Relaxed structures from a DFT study of Al on Mo's site paired with one Mo vacancy in Al5Mo (R-3c)

They can include metastable forms and reference structures, such as a clean host or a free molecule. Learned potentials proposed many of the starting structures, and made any amorphous part.

A periodic cell (Al161Mo30), relaxed in r2SCAN:
191
Lattice="9.8071 5.6621 8.7374 -9.8071 5.6621 8.7374 0 -11.3243 8.7374" pbc="T T T"
Al 0.829 -1.372 2.18
Al 0.763 1.416 2.202
Al -0.015 -2.856 4.286
Al -2.462 1.407 4.326
Al 2.45 1.419 4.316
Mo 2.436 -1.428 4.371
Al -0.009 0.002 4.427
Mo -4.91 2.828 4.404
Mo -0.006 2.827 4.392
Al -0.82 -4.295 6.524
Al -0.829 -1.465 6.523
Al -3.24 -0.023 6.537
Al 1.685 -0.001 6.547
Al 1.585 -2.813 6.554
Al 4.046 -1.468 6.553
Al -0.851 1.451 6.563
Al 4.059 1.478 6.553
Al -3.296 2.775 6.568
Al 1.602 2.795 6.557
Al -0.779 4.248 6.562
Al -5.686 4.25 6.565
Al 0.04 -8.517 8.675
Al -2.456 -7.068 8.736
Mo 2.401 -7.072 8.742
Al -2.467 -4.229 8.666
Al 2.439 -4.245 8.68
Mo -0.059 -2.866 8.736
Al -4.891 -2.838 8.744
Al -4.906 0.05 8.677
Al 0.001 -0.016 8.676
Al 4.903 -0.001 8.659
Mo -2.468 1.372 8.749
Mo 2.443 1.417 8.72
Al -7.361 4.245 8.68
Al -2.451 4.241 8.687
Al 2.456 4.263 8.673
Al 7.346 4.257 8.665
Al 0.011 -5.634 8.807
Al -2.419 -1.408 8.788
Al 2.44 -1.428 8.793
Al -4.903 2.83 8.805
Al 0.001 2.828 8.8
Al 4.897 2.851 8.787
Mo -4.909 5.659 8.762
Al 3.278 -8.437 10.924
Al 0.794 -7.113 10.936
Al 3.198 -5.657 10.917
Al 0.84 -4.187 10.946
Al 5.745 -4.19 10.912
Al 3.295 -2.86 10.924
Al 0.768 -1.432 10.925
Al 5.684 -1.418 10.888
Al -6.495 -0.003 10.93
Al -1.6 0.037 10.94
Al 3.284 0.028 10.895
Al -4.056 1.374 10.945
Al 0.85 1.365 10.912
Al 5.739 1.382 10.881
Al -6.594 2.817 10.921
Al -1.676 2.821 10.923
Al 3.223 2.819 10.912
Al 8.115 2.83 10.901
Al -4.053 4.293 10.933
Al 0.853 4.307 10.912
Al 5.735 4.305 10.906
Al -6.517 5.609 10.933
Al -1.595 5.621 10.925
Al 3.31 5.617 10.925
Al 8.188 5.622 10.926
Al -1.635 -8.443 10.96
Al -4.107 -7.094 10.966
Al -1.676 -5.668 10.99
Al -4.045 -4.224 10.992
Al -6.508 -2.876 10.982
Al -1.634 -2.861 10.962
Al -4.118 -1.429 10.966
Al 4.887 -5.627 13.032
Al 7.341 -1.404 13.044
Mo 4.905 0.002 13.012
Al 0.033 2.828 13.031
Al 4.897 2.81 13.043
Al -2.446 7.08 13.048
Al 2.459 7.08 13.048
Mo 4.898 -8.479 13.108
Al -4.918 -5.661 13.12
Al 0.009 -5.653 13.069
Mo -7.351 -4.244 13.134
Mo 2.454 -4.247 13.092
Al -7.362 -1.415 13.061
Al -2.43 -1.417 13.078
Al 2.477 -1.414 13.091
Mo -4.899 -0.003 13.129
Mo 0.002 0.006 13.089
Al 2.463 1.395 13.149
Al 7.343 1.408 13.13
Al -4.907 2.829 13.054
Mo -2.436 4.239 13.11
Mo 7.363 4.248 13.068
Mo 2.451 4.251 13.074
Al 4.905 5.659 13.148
Al -2.475 -7.076 13.163
Al 2.439 -7.07 13.166
Mo -2.444 -4.25 13.154
Al -4.895 -2.841 13.169
Al 0.028 -2.826 13.182
Al 4.893 -2.796 13.159
Al -7.354 1.404 13.16
Al -2.443 1.41 13.174
Al -4.904 5.663 13.174
Al 0.014 5.673 13.158
Al 6.596 -2.843 15.228
Al 8.934 -1.346 15.241
Al 6.521 2.905 15.209
Al 4.055 4.16 15.246
Al 4.125 -7.038 15.288
Al -3.298 -5.632 15.314
Al 1.611 -5.6 15.282
Al 6.499 -5.62 15.262
Al -5.739 -4.287 15.31
Al -0.846 -4.305 15.298
Al 8.953 -4.263 15.27
Al 4.037 -4.206 15.29
Al -8.11 -2.83 15.28
Al -3.21 -2.827 15.31
Al 1.761 -2.785 15.328
Al -5.749 -1.377 15.304
Al -0.801 -1.384 15.298
Al 1.583 -0.096 15.264
Al -8.207 -0.042 15.273
Al -3.285 -0.047 15.301
Al 6.46 -0.008 15.263
Al -5.673 1.408 15.294
Al -0.751 1.42 15.27
Al 4.149 1.355 15.276
Al 1.689 2.839 15.283
Al -3.293 2.873 15.287
Al -0.803 4.192 15.287
Al 1.692 5.648 15.273
Al -3.2 5.654 15.289
Al -0.831 7.125 15.287
Al 4.049 7.129 15.279
Al -3.296 8.448 15.283
Al 1.621 8.455 15.287
Al 4.071 -1.29 15.355
Al -4.906 -2.828 17.425
Al -0.018 -2.847 17.409
Al 4.846 -2.739 17.411
Al 2.489 1.254 17.385
Al -2.435 1.414 17.407
Al 0.011 5.648 17.408
Mo 0.007 -5.654 17.481
Mo 4.911 -5.603 17.463
Mo 9.78 -5.628 17.48
Al -7.359 -4.25 17.541
Al 2.459 -4.251 17.547
Al 7.329 -4.266 17.519
Al -2.449 -4.243 17.549
Mo -2.446 -1.411 17.485
Al -4.907 0.003 17.539
Al -0.016 -0.003 17.529
Mo -4.907 2.822 17.459
Mo 0.062 2.803 17.468
Al -2.432 4.237 17.525
Al 2.428 4.218 17.54
Mo 2.472 7.035 17.476
Mo -2.441 7.082 17.454
Al 0.002 8.491 17.528
Mo 5.033 0.077 17.607
Al 0.795 -4.195 19.65
Al 0.908 -1.45 19.62
Al 3.258 -0.015 19.633
Al -1.585 2.781 19.644
Al -1.616 5.701 19.644
Al 0.852 7.013 19.644
Al -4.144 -4.238 19.668
Al 5.681 -4.2 19.672
Al -1.6 -2.772 19.671
Al 3.27 -2.756 19.673
Al -4.064 -1.445 19.664
Al -1.69 0.005 19.664
Al 0.882 1.396 19.654
Al 0.762 4.225 19.667
Al 0.002 -0.004 21.778
Mo -2.46 1.414 21.815
Mo 0.008 5.661 21.807
Mo 0.003 -2.823 21.853
Al -2.451 -1.407 21.904
Al 2.461 -1.394 21.859
Al -0.002 2.821 21.882
Al -0.768 -1.404 24.029
Al 1.599 0.044 24.03

A periodic cell (Al161Mo30), relaxed in r2SCAN:
191
Lattice="9.8071 5.6621 8.7374 -9.8071 5.6621 8.7374 0 -11.3243 8.7374" pbc="T T T"
Al 0.828 -1.392 2.203
Al -1.589 -0.043 2.193
Al 0.783 1.402 2.201
Al -0.089 -2.903 4.294
Al -2.452 1.411 4.327
Al 2.452 1.408 4.32
Mo 2.442 -1.431 4.376
Mo -2.452 -1.317 4.35
Al -0.001 -0.013 4.439
Mo 0.005 2.822 4.389
Mo 4.901 2.831 4.376
Al -0.825 -4.288 6.445
Al 1.576 -2.821 6.54
Al -0.853 -1.494 6.523
Al 4.045 -1.467 6.564
Al -3.255 -0.024 6.556
Al 1.676 -0.012 6.555
Al -0.854 1.435 6.559
Al 4.056 1.458 6.564
Al -3.296 2.781 6.559
Al 1.602 2.782 6.56
Al 6.509 2.787 6.563
Al -0.774 4.243 6.562
Al 4.132 4.24 6.56
Al -2.419 -4.216 8.613
Mo -0.003 -11.305 8.742
Al 0.054 -8.511 8.663
Mo 2.433 -7.076 8.743
Al 2.455 -4.24 8.673
Mo -0.024 -2.845 8.732
Mo 4.903 -2.834 8.736
Al -0.004 -0.009 8.669
Al 4.902 0.001 8.685
Al -4.915 0.062 8.671
Mo -7.348 1.403 8.738
Mo 2.44 1.414 8.731
Al -7.362 4.247 8.684
Al -2.454 4.243 8.684
Al 2.455 4.245 8.679
Al 7.357 4.241 8.684
Mo 0 5.666 8.746
Al 0.031 -5.619 8.777
Al -2.417 -1.397 8.786
Al 2.437 -1.43 8.796
Mo -2.463 1.398 8.75
Mo 7.359 1.419 8.76
Al -4.906 2.842 8.8
Al -0.006 2.828 8.799
Al 4.91 2.818 8.825
Mo -4.906 5.66 8.753
Al -1.594 -8.468 10.942
Al 3.281 -8.445 10.928
Al -4.035 -7.138 10.942
Al 0.796 -7.114 10.919
Al -1.671 -5.67 10.942
Al 3.197 -5.66 10.917
Al -4.038 -4.241 10.913
Al 0.835 -4.181 10.933
Al -6.494 -2.893 10.925
Al -1.648 -2.859 10.925
Al 3.299 -2.869 10.923
Al -4.133 -1.421 10.932
Al 0.751 -1.418 10.916
Al 5.668 -1.412 10.925
Al -6.496 -0.002 10.921
Al 3.274 0.039 10.9
Al -1.608 0.056 10.942
Al -8.951 1.352 10.93
Al -4.057 1.385 10.942
Al 0.838 1.371 10.916
Al -6.59 2.817 10.926
Al -1.679 2.833 10.929
Al 3.228 2.823 10.923
Al -4.06 4.292 10.935
Al 0.85 4.293 10.917
Al 5.75 4.309 10.922
Al -6.518 5.606 10.932
Al -1.609 5.618 10.927
Al 3.305 5.631 10.913
Al -4.144 7.077 10.931
Al 8.194 0.08 10.995
Al 5.771 1.361 10.982
Al 8.088 2.812 10.983
Al 4.893 -5.664 13.03
Al -7.342 -1.428 13.046
Al 2.448 -1.424 13.029
Al 0.016 2.834 13.045
Al 4.959 2.804 13.026
Al 2.452 7.091 13.037
Mo -4.908 -8.474 13.109
Al -4.897 -5.661 13.069
Al 0 -5.661 13.063
Mo -7.348 -4.255 13.111
Mo -2.446 -4.251 13.123
Mo 2.439 -4.257 13.1
Mo 7.348 -4.241 13.095
Al -4.895 -2.845 13.138
Al 4.895 -2.838 13.145
Al -2.45 -1.412 13.063
Al 7.348 -1.318 13.053
Mo -9.71 -0.058 13.09
Mo 4.798 -0.052 13.076
Mo -4.885 0.001 13.12
Mo -0.005 0.002 13.108
Al 2.439 1.411 13.138
Al -4.906 2.83 13.058
Mo -2.446 4.248 13.119
Mo 2.455 4.261 13.084
Al 4.911 5.69 13.144
Al -2.452 7.08 13.051
Al -2.447 -7.084 13.158
Al 2.436 -7.08 13.171
Al -0.01 -2.828 13.176
Al -7.346 1.403 13.162
Al -2.444 1.419 13.187
Al -4.907 5.657 13.178
Al -0.001 5.667 13.165
Al 6.537 2.845 15.133
Al 6.586 -2.805 15.247
Al 8.964 -1.342 15.246
Al 6.51 0.054 15.167
Al 4.133 1.416 15.222
Al 4.074 4.225 15.233
Al -5.672 -7.063 15.296
Al -8.207 -5.599 15.297
Al -3.29 -5.627 15.301
Al 1.6 -5.624 15.293
Al 6.505 -5.623 15.272
Al -5.735 -4.288 15.291
Al -0.842 -4.289 15.299
Al 4.048 -4.312 15.266
Al 8.945 -4.235 15.292
Al -8.104 -2.824 15.268
Al -3.223 -2.83 15.296
Al 1.689 -2.836 15.289
Al -5.732 -1.386 15.294
Al -0.846 -1.372 15.291
Al 4.098 -1.399 15.276
Al 1.623 -0.066 15.262
Al -8.165 -0.043 15.275
Al -3.289 -0.042 15.305
Al -5.667 1.411 15.294
Al -0.742 1.417 15.294
Al -3.29 2.882 15.305
Al 1.662 2.875 15.282
Al -0.826 4.197 15.298
Al -3.215 5.659 15.307
Al 1.679 5.678 15.275
Al -0.841 7.13 15.302
Al 4.047 7.149 15.271
Al 1.603 8.462 15.301
Al 4.872 -2.866 17.399
Al -4.905 -2.832 17.422
Al 0.006 -2.825 17.415
Al 7.372 -1.424 17.44
Al -2.44 1.424 17.418
Al 2.421 1.385 17.398
Al 4.907 2.861 17.402
Al -0.009 5.664 17.426
Mo 4.91 -5.644 17.466
Al 7.358 -4.295 17.528
Al -7.344 -4.248 17.535
Al -2.452 -4.245 17.541
Al 2.447 -4.245 17.535
Mo -2.446 -1.415 17.484
Mo 2.476 -1.406 17.471
Al -4.905 -0.002 17.541
Al 0.004 -0.004 17.532
Al 4.894 -0.018 17.525
Mo 0.029 2.822 17.47
Al 2.413 4.273 17.531
Al -2.436 4.263 17.565
Al -0.016 8.496 17.566
Al 0.767 -4.241 19.662
Al 5.702 -4.223 19.661
Al -1.602 -2.782 19.662
Al 3.292 -2.772 19.666
Al -4.061 -1.46 19.661
Al 0.851 -1.44 19.662
Al -1.686 0.009 19.661
Al 3.237 0.034 19.664
Al -4.058 1.464 19.652
Al 0.832 1.456 19.674
Al -1.61 2.813 19.671
Al 0.763 4.226 19.664
Mo 0.001 -2.823 21.849
Al -0.006 0.013 21.791
Al -2.45 -1.414 21.902
Al 2.456 -1.398 21.917
Al 0.005 2.832 21.898
Al -0.768 -1.395 24.036

A periodic cell (Al161Mo30), relaxed in r2SCAN:
191
Lattice="9.8071 5.6621 8.7374 -9.8071 5.6621 8.7374 0 -11.3243 8.7374" pbc="T T T"
Al 0.827 -1.376 2.188
Al 0.761 1.414 2.205
Al -0.027 -2.863 4.295
Al -2.467 1.402 4.324
Al 2.45 1.421 4.313
Mo 2.437 -1.428 4.371
Al -0.012 -0.003 4.431
Mo -4.906 2.831 4.407
Mo -0.008 2.833 4.39
Al 1.586 -5.702 6.543
Al -0.843 -4.3 6.527
Al -0.847 -1.475 6.526
Al -3.244 -0.038 6.538
Al 1.682 -0.002 6.545
Al 4.058 1.48 6.546
Al 1.571 -2.817 6.553
Al 4.041 -1.471 6.55
Al -0.854 1.452 6.56
Al -3.293 2.77 6.567
Al 1.602 2.797 6.551
Al -5.677 4.25 6.578
Al -2.507 -4.27 8.623
Al 4.905 0.003 8.642
Mo -0.025 -11.293 8.749
Al 0.035 -8.51 8.673
Mo 2.403 -7.068 8.746
Al 2.437 -4.243 8.681
Mo -0.063 -2.868 8.739
Al -4.908 0.039 8.672
Al -0.004 -0.019 8.667
Mo -7.334 1.37 8.741
Mo -2.468 1.377 8.745
Mo 2.438 1.424 8.71
Al -7.36 4.244 8.688
Al -2.449 4.242 8.685
Al 7.349 4.245 8.673
Al 2.46 4.262 8.671
Al 0.001 -5.633 8.806
Al -2.426 -1.421 8.783
Al 2.434 -1.432 8.789
Al -4.901 2.826 8.807
Al 0.001 2.833 8.794
Al 4.898 2.856 8.782
Mo -4.903 5.662 8.765
Al 3.286 -8.43 10.925
Al 0.796 -7.112 10.934
Al 3.202 -5.649 10.922
Al 0.845 -4.184 10.942
Al 5.74 -4.169 10.939
Al -1.643 -2.87 10.945
Al 3.305 -2.844 10.93
Al 0.779 -1.43 10.93
Al 5.691 -1.413 10.872
Al -6.496 -0.002 10.934
Al -1.607 0.033 10.925
Al 3.279 0.034 10.865
Al 8.177 0.034 10.916
Al -4.06 1.369 10.94
Al 0.844 1.372 10.9
Al 5.746 1.399 10.865
Al -6.595 2.813 10.924
Al -1.677 2.818 10.92
Al 3.234 2.816 10.909
Al 8.115 2.819 10.915
Al -4.05 4.294 10.932
Al 0.857 4.306 10.906
Al 5.732 4.303 10.911
Al -6.516 5.607 10.933
Al -1.589 5.62 10.918
Al 3.311 5.615 10.929
Al 8.185 5.613 10.931
Al -1.635 -8.446 10.96
Al -4.102 -7.095 10.983
Al -1.67 -5.664 10.988
Al -4.053 -4.233 10.987
Al -6.505 -2.861 10.989
Al -4.135 -1.44 10.953
Mo 4.921 0.041 12.923
Al 4.903 -5.615 13.032
Al 0.029 2.83 13.025
Al -2.443 7.076 13.048
Mo 4.904 -8.475 13.106
Al -4.903 -5.657 13.144
Al 0.017 -5.645 13.064
Mo 2.468 -4.227 13.096
Al -7.369 -1.411 13.068
Al -2.447 -1.413 13.064
Al 2.537 -1.371 13.109
Al 7.317 -1.417 13.052
Mo -4.9 -0.003 13.131
Mo -0.023 0.021 13.065
Al 2.47 1.4 13.128
Al -4.908 2.829 13.053
Al 4.891 2.791 13.051
Mo -2.434 4.243 13.106
Mo 2.449 4.247 13.073
Mo 7.361 4.245 13.073
Al 2.462 7.069 13.059
Mo 0.01 8.502 13.121
Al -2.467 -7.076 13.168
Al 2.447 -7.066 13.162
Mo -7.35 -4.238 13.156
Mo -2.443 -4.247 13.15
Al -4.896 -2.841 13.169
Al 0.017 -2.808 13.157
Al 4.883 -2.712 13.234
Al -7.359 1.403 13.165
Al -2.45 1.412 13.166
Al 7.322 1.37 13.157
Al 4.906 5.648 13.151
Al -4.902 5.663 13.171
Al 0.014 5.668 13.157
Al 6.609 -2.915 15.225
Al 1.749 -2.791 15.239
Al 8.895 -1.34 15.248
Al 1.565 -0.078 15.207
Al 6.496 2.862 15.206
Al 4.052 4.116 15.237
Al -0.769 -7.065 15.3
Al 4.133 -7.04 15.286
Al 6.516 -5.656 15.26
Al -8.203 -5.615 15.309
Al -3.289 -5.625 15.318
Al 1.625 -5.603 15.276
Al -5.737 -4.281 15.322
Al -0.834 -4.289 15.282
Al 8.963 -4.266 15.276
Al 4.073 -4.248 15.264
Al -8.113 -2.823 15.288
Al -3.212 -2.823 15.31
Al -5.753 -1.373 15.308
Al -0.825 -1.375 15.274
Al 6.231 -0.224 15.267
Al -3.289 -0.043 15.303
Al 4.077 1.139 15.263
Al -5.677 1.409 15.296
Al -0.763 1.426 15.262
Al 1.68 2.833 15.262
Al -3.296 2.877 15.284
Al -0.802 4.192 15.287
Al 1.695 5.644 15.273
Al -3.196 5.653 15.284
Al -0.826 7.122 15.288
Al 4.056 7.121 15.281
Al -3.292 8.444 15.282
Al 1.625 8.447 15.299
Al -0.76 9.916 15.299
Al 4.904 -2.708 17.296
Al -4.902 -2.82 17.428
Al -0.035 -2.845 17.41
Al 2.526 -1.366 17.365
Al -2.442 1.423 17.41
Al 2.474 1.381 17.404
Al 4.9 2.798 17.439
Al 0.013 5.649 17.411
Mo 0.032 -5.619 17.474
Mo 4.906 -5.603 17.473
Al 2.49 -4.251 17.536
Al 7.338 -4.284 17.523
Al -2.448 -4.24 17.545
Mo -2.422 -1.406 17.487
Al 7.332 -1.41 17.482
Al -4.903 0.012 17.547
Al -0.017 0.024 17.519
Mo -4.905 2.823 17.461
Mo 0.07 2.796 17.467
Al -2.429 4.241 17.523
Al 2.431 4.234 17.537
Mo -2.434 7.082 17.451
Al 0.002 8.488 17.536
Al -7.359 -4.245 17.55
Mo 4.924 0.046 17.667
Al -1.584 2.791 19.645
Al -4.142 -4.236 19.669
Al 0.802 -4.211 19.662
Al 5.678 -4.194 19.658
Al -1.6 -2.781 19.672
Al 3.289 -2.777 19.707
Al -4.052 -1.438 19.666
Al 0.885 -1.439 19.671
Al -1.676 0.008 19.664
Al 3.253 0.023 19.72
Al 0.865 1.421 19.684
Al 0.759 4.233 19.673
Al 0.848 7.011 19.651
Al 0.005 0.005 21.8
Mo -2.433 1.394 21.806
Mo -0.004 5.657 21.819
Al -2.435 -1.416 21.898
Al 2.465 -1.401 21.895
Al -0.008 2.833 21.893

A periodic cell (Al161Mo30), relaxed in r2SCAN:
191
Lattice="9.8071 5.6621 8.7374 -9.8071 5.6621 8.7374 0 -11.3243 8.7374" pbc="T T T"
Al -1.576 -0.072 2.186
Al 0.766 1.408 2.198
Al -0.006 -2.839 4.3
Al -2.43 1.382 4.325
Al 2.444 1.42 4.311
Mo 2.445 -1.424 4.375
Al 0 -0.002 4.439
Al -0.797 -4.281 6.541
Al 1.596 -2.804 6.542
Al -0.854 -1.468 6.546
Al -3.24 0.03 6.545
Al -5.734 1.512 6.522
Al 1.684 -0.003 6.553
Al -0.831 1.462 6.577
Al 4.052 1.466 6.55
Al -3.299 2.72 6.582
Al 1.594 2.814 6.553
Al -7.312 4.257 8.649
Al 0.048 -8.538 8.668
Mo 2.445 -7.081 8.735
Al 2.446 -4.251 8.675
Al -2.461 -4.179 8.673
Mo -0.009 -2.845 8.718
Mo 4.889 -2.842 8.724
Al -4.91 0.008 8.68
Al -0.003 -0.007 8.672
Al 4.901 0 8.665
Mo -7.351 1.407 8.749
Mo 2.438 1.424 8.727
Al -4.902 2.839 8.746
Al -2.468 4.239 8.69
Al 7.371 4.24 8.663
Al 2.461 4.268 8.688
Al -2.462 -7.069 8.755
Al 0.054 -5.643 8.777
Al -2.465 -1.393 8.778
Al 2.451 -1.421 8.784
Mo -2.438 1.401 8.766
Al 4.902 2.841 8.79
Al -0.009 2.855 8.815
Mo -4.911 5.657 8.806
Mo 0.022 5.667 8.778
Al -1.658 -8.475 10.938
Al 3.282 -8.457 10.918
Al 0.795 -7.143 10.891
Al 3.179 -5.67 10.919
Al -1.655 -5.65 10.912
Al -4.042 -4.228 10.869
Al 0.801 -4.194 10.936
Al 3.28 -2.884 10.918
Al -1.6 -2.837 10.906
Al -4.123 -1.459 10.909
Al 0.783 -1.407 10.904
Al 5.666 -1.425 10.91
Al -6.508 0.029 10.921
Al -1.609 0.05 10.916
Al 8.193 0.045 10.912
Al 3.291 0.052 10.904
Al -8.957 1.37 10.914
Al -4.072 1.353 10.921
Al 0.833 1.375 10.92
Al 5.747 1.377 10.902
Al -6.572 2.835 10.908
Al -1.688 2.833 10.93
Al 3.218 2.849 10.914
Al 8.139 2.825 10.91
Al -8.947 4.281 10.912
Al -4.064 4.27 10.936
Al 0.861 4.31 10.935
Al 5.764 4.316 10.902
Al -6.515 5.619 10.94
Al -1.619 5.617 10.923
Al 3.339 5.69 10.94
Al -4.126 7.078 10.938
Al -4.065 -7.113 10.985
Al 4.887 -5.666 13.029
Mo -4.694 -5.595 12.987
Al -7.369 -1.43 13.032
Al 2.471 -1.413 13.045
Al -4.906 2.813 13.041
Al 0.001 2.83 13.045
Al 4.903 2.844 13.02
Al -2.435 7.082 13.045
Al 2.439 7.077 13.05
Mo -0.028 -8.474 13.114
Mo 4.893 -8.487 13.108
Al 0.016 -5.694 13.059
Mo 2.413 -4.254 13.104
Al -2.424 -4.224 13.118
Mo 7.334 -4.247 13.084
Al -4.986 -2.897 13.148
Al 4.891 -2.839 13.142
Al -2.463 -1.38 13.061
Al 7.345 -1.414 13.064
Mo -4.892 -0.051 13.114
Mo -0.016 -0.031 13.109
Mo 4.893 0.007 13.072
Al 7.35 1.427 13.141
Mo -2.443 4.239 13.12
Mo 2.458 4.25 13.105
Mo 7.36 4.252 13.093
Al -2.529 -7.15 13.182
Al 2.428 -7.081 13.161
Al 0.068 -2.802 13.189
Al -7.351 1.406 13.152
Al -2.457 1.41 13.169
Al 2.445 1.414 13.153
Al 4.911 5.642 13.171
Al -4.902 5.659 13.175
Al 0.01 5.669 13.171
Al -5.548 -7.079 15.208
Al -5.689 -4.375 15.23
Al 4.122 -7.074 15.286
Al -0.812 -7.034 15.308
Al -3.311 -5.659 15.3
Al -8.232 -5.575 15.307
Al 1.607 -5.621 15.311
Al 6.503 -5.631 15.269
Al -0.857 -4.319 15.342
Al 4.056 -4.304 15.272
Al 8.932 -4.248 15.291
Al -8.082 -2.826 15.289
Al -3.225 -2.819 15.331
Al 1.729 -2.834 15.316
Al 6.566 -2.837 15.273
Al -5.743 -1.417 15.296
Al -0.858 -1.404 15.306
Al 4.12 -1.383 15.294
Al 8.963 -1.367 15.262
Al 1.614 -0.059 15.288
Al -8.182 -0.046 15.271
Al -3.302 -0.028 15.32
Al 6.503 -0.029 15.255
Al -5.679 1.392 15.283
Al -0.764 1.398 15.291
Al 4.12 1.421 15.26
Al -3.296 2.875 15.294
Al 1.616 2.864 15.287
Al 6.492 2.908 15.257
Al -5.75 4.189 15.283
Al -0.834 4.198 15.291
Al 4.046 4.2 15.293
Al -3.203 5.669 15.285
Al 1.697 5.67 15.301
Al -0.808 7.141 15.289
Al -3.296 8.451 15.281
Al 1.705 8.484 15.261
Al -4.917 -2.863 17.409
Al 0.004 -2.83 17.437
Al -2.449 1.414 17.421
Al 2.459 1.392 17.418
Mo 4.899 2.818 17.445
Al 0.004 5.665 17.412
Mo -9.8 -5.661 17.473
Mo 4.918 -5.651 17.462
Al -7.328 -4.261 17.529
Al -2.468 -4.264 17.515
Al 7.352 -4.314 17.539
Al 4.845 -2.854 17.466
Mo -2.456 -1.412 17.5
Mo 2.467 -1.409 17.481
Al -4.921 -0.024 17.547
Al 0 -0.017 17.542
Al 4.858 0.017 17.487
Mo 0.011 2.819 17.468
Al -2.451 4.247 17.531
Al 2.455 4.247 17.534
Mo -2.448 7.088 17.459
Al 0.04 8.504 17.527
Al 2.453 -4.236 17.55
Al -4.068 1.45 19.644
Al 3.275 2.78 19.636
Al 0.77 4.24 19.649
Al 0.758 -4.234 19.667
Al 5.676 -4.162 19.703
Al -1.596 -2.792 19.665
Al 3.319 -2.752 19.721
Al -4.064 -1.468 19.663
Al 0.877 -1.43 19.675
Al -1.681 -0.003 19.663
Al 3.286 -0.003 19.729
Al 0.838 1.441 19.657
Al -1.616 2.793 19.654
Al -0.001 0.024 21.788
Mo 0.003 5.662 21.817
Mo 0.031 -2.811 21.852
Al -2.442 -1.415 21.901
Al 2.546 -1.272 21.944
Mo 2.344 1.479 21.859
Al -0.012 2.842 21.887
Al -0.75 -1.405 24.025
